Relaxed surfaces of GaInAsP (I212121)

Miller indices refer to the conventional cell with roughly a = 5.8 Å, b = 5.8 Å, c = 11.6 Å. A slab's termination, or an adsorbate's site, needn't be the most stable one. Unless it was free, the lattice is the bulk crystal's, which may come from another functional.

A (110) slab (6 As, 6 Ga, 6 In and 6 P atoms), relaxed in r2SCAN with the first 8 atoms held:
24
Lattice="7.058 0 0 -2.3058 6.6707 0 0 0 24.7949" pbc="T T F"
As -0.492 4.263 11.265
Ga 1.721 0.037 11.376
In 4.113 3.361 11.376
As 4.062 0.748 11.486
P 0.536 0.753 13.317
In 0.646 3.32 13.423
Ga 3.039 6.643 13.423
P 3.036 4.262 13.53
As 4.285 0.863 6.918
As -0.491 3.952 7.117
In -0.246 6.474 7.729
Ga 4.403 3.101 7.783
In 5.292 0.017 9.237
Ga 0.617 3.328 9.241
P 2.886 4.109 9.24
P 0.62 0.946 9.468
As 4.167 0.945 15.356
In 1.722 0.049 15.511
Ga 4.07 3.391 15.518
As -0.634 4.103 15.6
Ga 0.95 3.056 17.092
In 3.336 6.448 17.153
P 3.047 3.96 17.581
P 0.786 0.848 17.775

A (102) slab (10 As, 10 Ga, 10 In and 10 P atoms), relaxed in r2SCAN:
40
Lattice="5.7943 0 0 0 16.3159 0 0 0 22.7177" pbc="T T F"
As 0.035 2.837 6.909
P 0.19 7.186 7.111
As 0.145 11.356 7.118
P 5.661 15.321 7.123
In 4.709 5.077 7.632
In 4.589 9.207 7.697
Ga 4.595 0.957 7.783
Ga 4.684 13.315 7.764
Ga 1.316 7.203 9.199
As 2.781 13.146 9.228
In 1.343 15.337 9.227
In 1.283 3.02 9.262
P 2.633 9.194 9.308
Ga 1.307 11.175 9.296
P 2.908 1.036 9.391
As 2.754 5.204 9.354
Ga 4.224 5.077 11.334
As 5.725 7.036 11.25
In 4.25 9.213 11.321
Ga 4.224 1.084 11.384
P 5.541 3.08 11.359
P 0.061 11.238 11.359
In 4.25 13.264 11.397
As 5.725 15.441 11.468
P 2.908 5.125 13.327
As 2.754 0.957 13.363
Ga 1.307 11.302 13.422
P 2.633 13.283 13.41
In 1.283 3.141 13.456
In 1.343 7.14 13.491
As 2.781 9.331 13.49
Ga 1.316 15.274 13.519
Ga 4.595 5.204 14.934
Ga 4.684 9.162 14.954
In 4.589 13.27 15.021
In 4.709 1.084 15.086
P 5.661 7.156 15.594
As 0.145 11.121 15.599
P 0.19 15.291 15.607
As 0.035 3.324 15.809

A (012) slab (10 As, 10 Ga, 10 In and 10 P atoms), relaxed in r2SCAN:
40
Lattice="5.7886 0 0 0 16.3241 0 0 0 22.7142" pbc="T T F"
As 4.268 0 6.996
As 4.591 8.162 7.008
P 4.328 12.343 7.012
P 4.414 3.833 7.224
In 3.25 6.026 7.663
In 3.139 10.214 7.663
Ga 3.242 14.263 7.721
Ga 3.14 1.982 7.808
Ga 5.686 3.97 9.218
As 1.175 6.078 9.238
In 5.661 12.172 9.214
P 1.339 2.079 9.28
Ga 5.625 8.161 9.263
In 5.637 16.319 9.278
P 1.3 10.045 9.399
As 1.464 14.255 9.352
P 4.247 8.21 11.241
In 2.793 6.083 11.319
Ga 2.776 10.103 11.287
In 2.793 1.949 11.396
As 4.433 4.016 11.357
As 4.105 12.178 11.357
Ga 2.776 14.254 11.427
P 4.247 16.147 11.473
P 1.3 14.312 13.315
P 1.339 5.954 13.434
In 5.637 8.038 13.437
As 1.464 10.102 13.362
As 1.175 1.955 13.476
Ga 5.686 4.062 13.496
In 5.661 12.184 13.5
Ga 5.625 16.195 13.452
Ga 3.14 6.051 14.907
Ga 3.242 10.093 14.993
In 3.25 2.006 15.051
In 3.139 14.142 15.051
P 4.414 4.2 15.49
As 4.268 8.032 15.718
P 4.328 12.014 15.702
As 4.591 16.195 15.707

A (013) slab (16 As, 16 Ga, 16 In and 16 P atoms), relaxed in r2SCAN:
64
Lattice="5.7886 0 0 0 20.841 0 0 0 27.1257" pbc="T T F"
As 0.588 18.63 7.526
P 4.761 12.631 7.738
P 1.367 2.007 7.931
Ga 0.058 0.099 8.288
As 1.499 6.49 8.428
Ga 3.77 10.567 8.35
In 3.6 14.686 8.585
In 0.244 4.191 8.706
As 4.696 17.212 8.822
In 5.585 8.507 9.009
P 1.617 10.472 9.339
In 2.609 18.786 9.309
P 4.038 0.041 9.701
Ga 0.306 12.43 9.69
Ga 2.666 1.951 9.921
As 1.478 14.579 10.222
As 3.949 4.019 10.291
Ga 2.608 6.121 10.631
Ga 0.048 16.549 10.927
P 4.225 7.829 11.151
In 2.924 9.983 11.489
P 1.417 18.331 11.502
As 4.629 12.048 11.744
In 5.643 20.397 11.706
As 1.425 1.619 12.024
In 2.988 14.016 12.33
In 5.532 3.617 12.408
P 1.279 5.68 12.61
P 4.392 16.123 12.767
Ga 5.617 7.499 13.032
Ga 2.921 17.947 13.291
As 1.186 9.565 13.395
As 4.08 20.035 13.731
Ga 0.027 11.652 13.835
Ga 2.723 1.26 14.094
P 1.497 13.477 14.359
P 4.173 3.079 14.516
In 2.637 5.142 14.718
In 0.094 15.584 14.796
As 4.319 7.139 15.102
In 2.749 9.203 15.42
As 1.735 17.551 15.381
P 4.311 11.269 15.624
In 0.03 19.617 15.636
P 1.33 0.93 15.975
Ga 2.942 13.051 16.199
Ga 5.503 2.638 16.495
As 1.054 4.74 16.834
As 4.373 15.021 16.904
Ga 5.56 6.808 17.205
P 1.143 8.718 17.424
Ga 3.201 17.17 17.436
In 5.503 10.814 17.817
P 4.511 19.128 17.787
In 2.691 0.251 18.116
As 1.802 12.388 18.304
In 3.138 4.568 18.42
In 0.706 14.913 18.541
As 4.393 2.269 18.698
Ga 2.952 8.66 18.838
Ga 0.876 19.033 18.775
P 4.261 6.752 19.195
P 1.866 16.969 19.388
As 3.482 10.969 19.6
